Relaxed point defects in Mn2Ni2GeSi (Pmn21)

Each is one defect in a periodic cell, named by the atoms that it adds and removes. Nearby atoms may have rearranged, and its site needn't be the most stable one. Unless it was free, the lattice is the bulk crystal's, which may come from another functional.

One Mn vacancy (Ge12Mn23Ni24Si12, net moment 73.1 μB), relaxed in r2SCAN:
71
Lattice="-3.5874 -6.0495 6.9432 -3.5874 6.0495 6.9432 -14.3496 0 6.9432" pbc="T T T"
Ge -1.803 -0.063 2.599
Ni -1.796 -2.43 3.034
Ni -3.585 -0.699 3.964
Si -3.588 -2.953 4.335
Mn -5.374 1.388 4.714
Mn -5.385 -1.747 5.729
Ge -10.756 0.067 6.057
Ge -7.035 0.097 6.153
Ge -3.735 0.088 6.21
Ni -3.584 -3.625 6.509
Ni -7.188 2.428 6.525
Ni -3.576 2.425 6.526
Ni -5.37 -5.323 7.374
Ni -12.563 0.731 7.361
Ni -8.929 0.705 7.357
Si -8.968 -3.115 7.834
Si -5.352 -3.075 7.835
Si -8.981 2.942 7.826
Si -5.38 2.856 7.803
Mn -10.758 -1.387 8.153
Mn -7.207 -1.423 8.169
Mn -7.159 4.648 8.157
Mn -10.77 -4.327 9.213
Mn -7.166 -4.308 9.214
Mn -10.766 1.74 9.202
Mn -7.157 1.713 9.182
Mn -14.35 1.752 9.215
Ge -5.339 -0.108 9.306
Ge -12.564 -0.062 9.524
Ge -8.962 -0.067 9.532
Ge -8.962 5.987 9.554
Ni -12.559 -2.426 9.994
Ni -8.963 -2.418 10.006
Ni -5.383 -2.425 9.994
Ni -12.551 3.623 10.012
Ni -8.971 3.639 9.994
Ni -14.355 -0.724 10.842
Ni -10.767 -0.715 10.836
Ni -7.109 -0.689 10.801
Ni -10.782 5.36 10.876
Si -14.353 -2.963 11.292
Si -10.762 -2.948 11.3
Si -7.167 -2.93 11.302
Si -14.358 3.117 11.314
Si -10.757 3.114 11.31
Mn -12.528 -4.694 11.63
Mn -12.565 1.389 11.634
Mn -8.966 1.389 11.62
Mn -16.175 1.369 11.659
Mn -8.967 -1.76 12.682
Mn -16.163 -1.721 12.663
Mn -12.569 -1.735 12.672
Mn -16.132 4.326 12.677
Mn -12.541 4.336 12.683
Ge -14.357 0.061 13.013
Ge -10.753 0.056 13.004
Ge -7.176 0.057 12.986
Ni -14.366 -3.63 13.465
Ni -14.34 2.416 13.471
Ni -10.749 2.413 13.476
Ni -16.173 0.711 14.303
Ni -12.551 0.708 14.322
Si -16.167 -3.079 14.787
Si -16.131 2.945 14.769
Ni -17.938 -1.463 15.007
Mn -14.337 -1.382 15.107
Mn -17.959 4.654 15.091
Mn -17.927 1.73 16.128
Ge -16.175 -0.115 16.442
Ni -17.982 -0.694 17.763
Mn -19.724 1.344 18.51

One Ni vacancy (Ge12Mn24Ni23Si12, net moment 75.6 μB), relaxed in r2SCAN:
71
Lattice="-3.5874 -6.0495 6.9432 -3.5874 6.0495 6.9432 -14.3496 0 6.9432" pbc="T T T"
Ge -1.792 -0.05 2.586
Ni -1.792 -2.406 3.054
Ni -3.591 -0.711 3.898
Si -3.591 -2.941 4.355
Mn -5.385 1.382 4.691
Mn -5.382 -1.738 5.74
Ge -10.76 0.038 5.903
Ge -7.168 0.062 6.068
Ge -3.585 0.056 6.069
Ni -3.585 -3.636 6.525
Ni -7.168 2.412 6.535
Ni -3.585 2.408 6.526
Ni -12.517 0.7 7.343
Ni -9.002 0.7 7.347
Ni -5.38 -5.331 7.364
Ni -5.377 0.702 7.41
Si -8.971 -3.089 7.821
Si -5.38 -3.105 7.829
Si -8.974 2.943 7.824
Si -5.372 2.943 7.833
Mn -10.761 -1.355 8.123
Mn -14.347 -1.385 8.153
Mn -7.142 -1.373 8.173
Mn -7.178 4.662 8.157
Mn -10.778 -4.323 9.2
Mn -7.192 -4.314 9.201
Mn -10.745 1.726 9.194
Mn -7.157 1.718 9.2
Mn -14.349 1.763 9.217
Ge -8.951 -0.064 9.527
Ge -12.557 -0.05 9.521
Ge -8.986 5.986 9.537
Ge -5.236 -0.1 9.616
Ni -12.552 -2.406 9.992
Ni -8.967 -2.411 9.991
Ni -5.387 -2.428 10.002
Ni -12.551 3.62 10
Ni -8.968 3.637 9.993
Ni -14.348 -0.712 10.844
Ni -10.759 -0.713 10.833
Ni -7.127 -0.709 10.828
Ni -10.81 5.342 10.836
Si -14.347 -2.947 11.299
Si -10.756 -2.94 11.303
Si -7.186 -2.947 11.301
Si -10.752 3.1 11.296
Si -14.351 3.188 11.29
Mn -12.542 -4.634 11.645
Mn -16.129 1.398 11.628
Mn -12.577 1.398 11.623
Mn -8.963 1.383 11.623
Mn -16.145 -1.744 12.685
Mn -12.554 -1.741 12.679
Mn -8.962 -1.739 12.681
Mn -16.146 4.311 12.669
Mn -12.549 4.316 12.666
Ge -14.36 0.057 13.013
Ge -10.765 0.06 12.999
Ge -7.169 0.062 12.998
Ni -14.347 -3.639 13.463
Ni -14.355 2.419 13.461
Ni -10.765 2.419 13.466
Ni -12.562 0.722 14.312
Ni -16.146 0.706 14.353
Si -16.139 -3.117 14.769
Si -16.144 2.949 14.77
Mn -17.935 -1.398 15.106
Mn -14.385 -1.376 15.121
Mn -17.933 1.745 16.165
Ge -16.282 -0.099 16.559
Mn -19.738 1.417 18.583

One Ge vacancy (Ge11Mn24Ni24Si12, net moment 77.9 μB), relaxed in r2SCAN:
71
Lattice="-3.5874 -6.0495 6.9432 -3.5874 6.0495 6.9432 -14.3496 0 6.9432" pbc="T T T"
Ge -1.774 -0.07 2.6
Ni -1.802 -2.413 3.058
Ni -3.587 -0.702 3.909
Si -3.595 -2.947 4.361
Mn -5.349 1.371 4.682
Mn -5.355 -1.718 5.738
Ge -10.764 0.068 6.057
Ge -7.166 0.068 6.059
Ge -3.498 0.091 6.099
Ni -3.589 -3.632 6.529
Ni -7.174 2.42 6.522
Ni -3.568 2.421 6.533
Ni -5.411 -5.34 7.372
Ni -12.558 0.717 7.375
Ni -8.971 0.72 7.367
Ni -5.351 0.712 7.358
Si -8.991 -3.15 7.826
Si -5.383 -3.105 7.828
Si -5.38 2.943 7.829
Si -8.972 2.951 7.828
Mn -14.341 -1.404 8.159
Mn -10.769 -1.385 8.162
Mn -7.189 -1.398 8.153
Mn -7.186 4.658 8.164
Mn -10.755 -4.321 9.192
Mn -7.171 -4.313 9.207
Mn -14.353 1.745 9.218
Mn -10.765 1.747 9.21
Mn -7.178 1.746 9.206
Ge -12.575 -0.067 9.548
Ge -8.978 -0.062 9.537
Ge -5.385 -0.06 9.523
Ni -12.553 -2.42 9.992
Ni -8.966 -2.421 9.995
Ni -5.384 -2.418 10.001
Ni -12.549 3.631 9.999
Ni -8.969 3.635 10.002
Ni -7.179 -0.722 10.843
Ni -10.759 5.337 10.836
Ni -14.349 -0.669 10.943
Ni -10.775 -0.711 10.865
Si -10.757 -2.959 11.289
Si -7.163 -2.961 11.31
Si -14.35 -2.917 11.293
Si -14.347 3.136 11.298
Si -10.774 3.096 11.31
Mn -12.559 -4.662 11.614
Mn -9.003 1.379 11.64
Mn -16.002 1.336 11.679
Mn -12.696 1.335 11.686
Mn -16.099 -1.695 12.668
Mn -12.595 -1.701 12.664
Mn -8.997 -1.725 12.677
Mn -16.151 4.313 12.684
Mn -12.546 4.315 12.684
Ge -7.186 0.064 13.009
Ge -10.849 0.09 13.051
Ni -14.348 2.454 13.44
Ni -14.349 -3.607 13.46
Ni -10.781 2.424 13.478
Ni -15.859 0.623 14.205
Ni -12.834 0.627 14.212
Si -16.139 -3.099 14.769
Si -16.12 2.895 14.768
Mn -17.923 -1.393 15.099
Mn -14.346 -1.352 15.066
Mn -17.935 1.749 16.149
Ge -16.131 -0.051 16.43
Ge -12.555 -0.056 16.439
Ni -17.925 -0.693 17.768
Mn -19.733 1.395 18.569

One Si vacancy (Ge12Mn24Ni24Si11, net moment 77.9 μB), relaxed in r2SCAN:
71
Lattice="-3.5874 -6.0495 6.9432 -3.5874 6.0495 6.9432 -14.3496 0 6.9432" pbc="T T T"
Ge -1.79 -0.045 2.597
Ni -1.791 -2.408 3.055
Ni -3.589 -0.715 3.898
Si -3.592 -2.942 4.356
Mn -5.36 1.399 4.689
Mn -5.403 -1.75 5.731
Ge -10.762 0.063 6.028
Ge -7.186 0.042 6.056
Ge -3.591 0.046 6.066
Ni -3.589 -3.637 6.52
Ni -7.173 2.411 6.526
Ni -3.573 2.418 6.514
Ni -5.384 -5.337 7.364
Ni -12.551 0.705 7.364
Ni -8.973 0.708 7.362
Ni -5.382 0.718 7.367
Si -8.977 -3.116 7.833
Si -5.388 -3.105 7.825
Si -8.969 2.941 7.831
Si -5.376 2.947 7.827
Mn -10.762 -1.385 8.145
Mn -14.346 -1.383 8.16
Mn -7.178 -1.395 8.159
Mn -7.172 4.666 8.158
Mn -10.767 -4.315 9.223
Mn -7.164 -4.302 9.204
Mn -10.774 1.745 9.204
Mn -7.167 1.742 9.208
Mn -14.353 1.789 9.21
Ge -8.966 -0.055 9.53
Ge -5.362 -0.085 9.528
Ge -12.56 -0.045 9.542
Ge -8.969 5.99 9.539
Ni -5.283 -2.468 10.016
Ni -12.556 -2.407 10.002
Ni -8.955 -2.414 9.999
Ni -12.66 3.578 10.018
Ni -8.982 3.632 9.997
Ni -10.758 -0.717 10.834
Ni -7.161 -0.705 10.835
Ni -10.778 5.337 10.836
Ni -14.351 -0.689 10.854
Si -14.35 -2.941 11.301
Si -10.756 -2.941 11.305
Si -7.138 -2.926 11.278
Si -10.801 3.119 11.278
Mn -12.545 -4.662 11.622
Mn -8.988 1.399 11.627
Mn -16.082 1.456 11.653
Mn -12.627 1.459 11.65
Mn -16.013 4.23 12.619
Mn -12.69 4.229 12.617
Mn -16.142 -1.744 12.681
Mn -12.554 -1.743 12.682
Mn -8.947 -1.748 12.677
Ge -7.163 0.046 13
Ge -14.352 0.07 13.023
Ge -10.76 0.052 12.995
Ni -14.349 -3.64 13.465
Ni -14.353 2.408 13.485
Ni -10.778 2.417 13.456
Ni -16.157 0.705 14.324
Ni -12.542 0.703 14.318
Si -16.143 -3.106 14.773
Si -16.138 2.939 14.778
Mn -17.944 -1.409 15.111
Mn -14.356 -1.39 15.107
Mn -17.936 1.745 16.151
Ge -16.168 -0.092 16.482
Ni -17.943 -0.773 17.782
Mn -19.742 1.385 18.564
